Relaxed structures: Fe2CoGe

Biaxial strain was applied to Fe2CoGe in the (110) plane. Positive strain is tensile. The atoms and the rest of the lattice relaxed, so that the only stress is the imposed one.

Fe2CoGe (F-43m), spin-polarized, relaxed in PBEsol (VASP):
{"group": "F-43m", "cell": {"a": 5.632}, "sites": [["Co", "4b", 0, 0, 0.5], ["Fe", "4a", 0, 0, 0], ["Fe", "4c", 0.25, 0.25, 0.25], ["Ge", "4d", 0.25, 0.25, 0.75]]}

Fe2CoGe (F-43m), spin-polarized, relaxed in r2SCAN (GPAW):
{"group": "F-43m", "cell": {"a": 5.707}, "sites": [["Co", "4b", 0, 0, 0.5], ["Fe", "4a", 0, 0, 0], ["Fe", "4d", 0.25, 0.25, 0.75], ["Ge", "4c", 0.25, 0.25, 0.25]]}

Fe2CoGe (F-43m), -2% biaxial strain in the (110) plane, spin-polarized, relaxed in PBEsol (VASP):
{"group": "Imm2", "cell": {"a": 3.903, "b": 4.048, "c": 5.52}, "sites": [["Co", "2a", 0, 0, 0.5004], ["Fe", "2a", 0, 0, 0], ["Fe", "2b", 0, 0.5, 0.7499], ["Ge", "2b", 0, 0.5, 0.2497]]}

Fe2CoGe (F-43m), -2% biaxial strain in the (110) plane, spin-polarized, relaxed in r2SCAN (GPAW):
{"group": "Imm2", "cell": {"a": 3.955, "b": 4.09, "c": 5.593}, "sites": [["Co", "2a", 0, 0, 0.5005], ["Fe", "2a", 0, 0, 0.9998], ["Fe", "2b", 0, 0.5, 0.7501], ["Ge", "2b", 0, 0.5, 0.2495]]}

Fe2CoGe (F-43m), -1% biaxial strain in the (110) plane, spin-polarized, relaxed in PBEsol (VASP):
{"group": "Imm2", "cell": {"a": 3.943, "b": 4.015, "c": 5.576}, "sites": [["Co", "2a", 0, 0, 0.4998], ["Fe", "2a", 0, 0, 0], ["Fe", "2b", 0, 0.5, 0.25], ["Ge", "2b", 0, 0.5, 0.7502]]}

Fe2CoGe (F-43m), -1% biaxial strain in the (110) plane, spin-polarized, relaxed in r2SCAN (GPAW):
{"group": "Imm2", "cell": {"a": 3.995, "b": 4.062, "c": 5.65}, "sites": [["Co", "2a", 0, 0, 0.4997], ["Fe", "2a", 0, 0, 0.0001], ["Fe", "2b", 0, 0.5, 0.2499], ["Ge", "2b", 0, 0.5, 0.7503]]}

Fe2CoGe (F-43m), +1% biaxial strain in the (110) plane, spin-polarized, relaxed in PBEsol (VASP):
{"group": "Imm2", "cell": {"a": 3.951, "b": 4.023, "c": 5.689}, "sites": [["Co", "2a", 0, 0, 0.5003], ["Fe", "2a", 0, 0, 0.9999], ["Fe", "2b", 0, 0.5, 0.75], ["Ge", "2b", 0, 0.5, 0.2498]]}

Fe2CoGe (F-43m), +1% biaxial strain in the (110) plane, spin-polarized, relaxed in r2SCAN (GPAW):
{"group": "Imm2", "cell": {"a": 4.01, "b": 4.076, "c": 5.764}, "sites": [["Co", "2a", 0, 0, 0.4997], ["Fe", "2a", 0, 0, 0.0001], ["Fe", "2b", 0, 0.5, 0.2499], ["Ge", "2b", 0, 0.5, 0.7503]]}

Fe2CoGe (F-43m), +2% biaxial strain in the (110) plane, spin-polarized, relaxed in PBEsol (VASP):
{"group": "Imm2", "cell": {"a": 3.92, "b": 4.062, "c": 5.745}, "sites": [["Co", "2a", 0, 0, 0.5006], ["Fe", "2a", 0, 0, 0.9998], ["Fe", "2b", 0, 0.5, 0.7501], ["Ge", "2b", 0, 0.5, 0.2496]]}

Fe2CoGe (F-43m), +2% biaxial strain in the (110) plane, spin-polarized, relaxed in LDA (GPAW):
{"group": "Imm2", "cell": {"a": 3.878, "b": 4.022, "c": 5.689}, "sites": [["Co", "2a", 0, 0, 0.5006], ["Fe", "2a", 0, 0, 0.9999], ["Fe", "2b", 0, 0.5, 0.7498], ["Ge", "2b", 0, 0.5, 0.2497]]}

Fe2CoGe (F-43m), +2% biaxial strain in the (110) plane, spin-polarized, relaxed in r2SCAN (GPAW):
{"group": "Imm2", "cell": {"a": 3.984, "b": 4.116, "c": 5.821}, "sites": [["Co", "2a", 0, 0, 0.5007], ["Fe", "2a", 0, 0, 0.9998], ["Fe", "2b", 0, 0.5, 0.7502], ["Ge", "2b", 0, 0.5, 0.2493]]}

Fe2CoGe (F-43m), +2% biaxial strain in the (110) plane, other dimensions held, spin-polarized, relaxed in PBEsol (VASP):
{"group": "Imm2", "cell": {"a": 3.983, "b": 4.062, "c": 5.745}, "sites": [["Co", "2a", 0, 0, 0.5003], ["Fe", "2a", 0, 0, 0.9999], ["Fe", "2b", 0, 0.5, 0.75], ["Ge", "2b", 0, 0.5, 0.2498]]}

Fe2CoGe (F-43m), +2% biaxial strain in the (110) plane, other dimensions held, spin-polarized, relaxed in r2SCAN (GPAW):
{"group": "Imm2", "cell": {"a": 4.035, "b": 4.116, "c": 5.821}, "sites": [["Co", "2a", 0, 0, 0.5004], ["Fe", "2a", 0, 0, 0.9999], ["Fe", "2b", 0, 0.5, 0.7501], ["Ge", "2b", 0, 0.5, 0.2496]]}
